Relaxed structures: MoSe2 on Cu2WS4

In the stack, the two sheets are strained by up to about 3% to share a cell.

The stack (Cu10Mo15S20Se30W5), relaxed in r2SCAN+rVV10:
80
Lattice="11.995 0 0 0.228 11.9928 0 0 0 23.2417" pbc="T T F"
S 1.73 0.57 6.99
S 5.512 1.828 6.991
S 8.974 2.967 6.991
S 0.757 4.227 6.992
S 4.222 5.37 6.991
S 8.002 6.625 6.992
S 11.465 7.768 6.992
S 3.25 9.024 6.993
S 6.71 10.165 6.993
S 10.493 11.42 6.989
Cu 5.997 -0.001 8.299
Cu 9.616 1.193 8.297
Cu 1.239 2.398 8.298
W 7.243 2.398 8.282
Cu 4.87 3.6 8.298
W 2.49 4.8 8.281
Cu 8.487 4.798 8.297
Cu 0.115 5.998 8.301
Cu 3.736 7.196 8.3
W 9.733 7.197 8.282
Cu 7.355 8.393 8.302
W 4.98 9.594 8.285
Cu 10.984 9.594 8.302
Cu 2.605 10.798 8.3
W 0.228 11.99 8.28
S 7.784 0.666 9.587
S 11.442 1.728 9.577
S 3.036 3.068 9.577
S 6.701 4.133 9.582
S 10.283 5.473 9.592
S 1.944 6.524 9.595
S 5.526 7.867 9.594
S 9.189 8.923 9.592
S 0.777 10.263 9.593
S 4.433 11.32 9.595
Se 5.382 0.437 12.928
Se 8.596 1.238 12.936
Se 11.81 2.037 12.945
Se 3.025 2.831 12.945
Se 6.235 3.627 12.94
Se 9.45 4.429 12.93
Se 0.669 5.231 12.923
Se 3.886 6.03 12.922
Se 7.1 6.83 12.923
Se 10.314 7.629 12.924
Se 1.532 8.43 12.927
Se 4.744 9.231 12.928
Se 7.956 10.031 12.928
Se 11.17 10.831 12.925
Se 2.392 11.629 12.925
Mo 0.314 0.172 14.583
Mo 3.529 0.97 14.584
Mo 6.742 1.771 14.586
Mo 9.956 2.573 14.588
Mo 1.174 3.375 14.588
Mo 4.387 4.172 14.586
Mo 7.601 4.97 14.582
Mo 10.815 5.77 14.58
Mo 2.034 6.568 14.578
Mo 5.248 7.369 14.579
Mo 8.463 8.168 14.579
Mo 11.675 8.968 14.579
Mo 2.894 9.768 14.58
Mo 6.108 10.568 14.581
Mo 9.322 11.366 14.582
Se 5.379 0.434 16.236
Se 8.593 1.234 16.236
Se 11.807 2.035 16.238
Se 3.025 2.832 16.237
Se 6.238 3.633 16.237
Se 9.453 4.434 16.235
Se 0.67 5.235 16.234
Se 3.884 6.032 16.233
Se 7.099 6.831 16.232
Se 10.313 7.631 16.232
Se 1.531 8.429 16.232
Se 4.745 9.229 16.233
Se 7.959 10.028 16.234
Se 11.173 10.828 16.234
Se 2.393 11.628 16.234
